Relaxed crystal structures

Li2CaHfF8 (I-4), relaxed in r2SCAN+rVV10:
{"group": "I-4", "cell": {"a": 5.066, "c": 10.458}, "sites": [["Li", "2a", 0, 0, 0], ["Li", "2c", 0, 0.5, 0.25], ["Ca", "2b", 0, 0, 0.5], ["Hf", "2d", 0, 0.5, 0.75], ["F", "8g", 0.1471, 0.2863, 0.9111], ["F", "8g", 0.1835, 0.7849, 0.3208]]}

HoBr2F (P63/mmc), relaxed in r2SCAN+rVV10:
{"group": "P6_3/mmc", "cell": {"a": 3.915, "c": 13.985}, "sites": [["Ho", "2b", 0, 0, 0.25], ["Br", "4f", "1/3", "2/3", 0.6127], ["F", "2c", "1/3", "2/3", 0.25]]}

HoBr2F (Cmcm), relaxed in r2SCAN+rVV10:
{"group": "Cmcm", "cell": {"a": 3.705, "b": 13.505, "c": 8.427}, "sites": [["Ho", "4c", 0, 0.2475, 0.25], ["F", "4c", 0, 0.6675, 0.25], ["Br", "8f", 0, 0.1363, 0.5492]]}

LiTl4F5 (I4/m), relaxed in r2SCAN+rVV10:
{"group": "I4/m", "cell": {"a": 9.453, "c": 3.89}, "sites": [["Li", "2a", 0, 0, 0], ["Tl", "8h", 0.2255, 0.4425, 0], ["F", "2b", 0, 0, 0.5], ["F", "8h", 0.142, 0.1666, 0]]}

LiTl4F5 (P-1), relaxed in r2SCAN+rVV10:
{"group": "P-1", "cell": {"a": 10.608, "b": 10.249, "c": 3.678, "alpha": 81.05, "beta": 99.44, "gamma": 88.24}, "sites": [["Li", "2i", 0.1697, 0.2682, 0.2743], ["Tl", "2i", 0.4666, 0.3138, 1.0868], ["Tl", "2i", 0.9242, 0.1538, 0.8413], ["Tl", "2i", 0.1705, 0.5526, 0.793], ["Tl", "2i", 0.3268, 0.9967, 0.6852], ["F", "2i", 0.267, 0.4082, 0.4051], ["F", "2i", 0.0774, 0.1249, 0.4386], ["F", "2i", 0.2885, 0.177, 0.0727], ["F", "2i", 0.0427, 0.3641, -0.1205], ["F", "2i", 0.4906, 0.861, 0.3172]]}
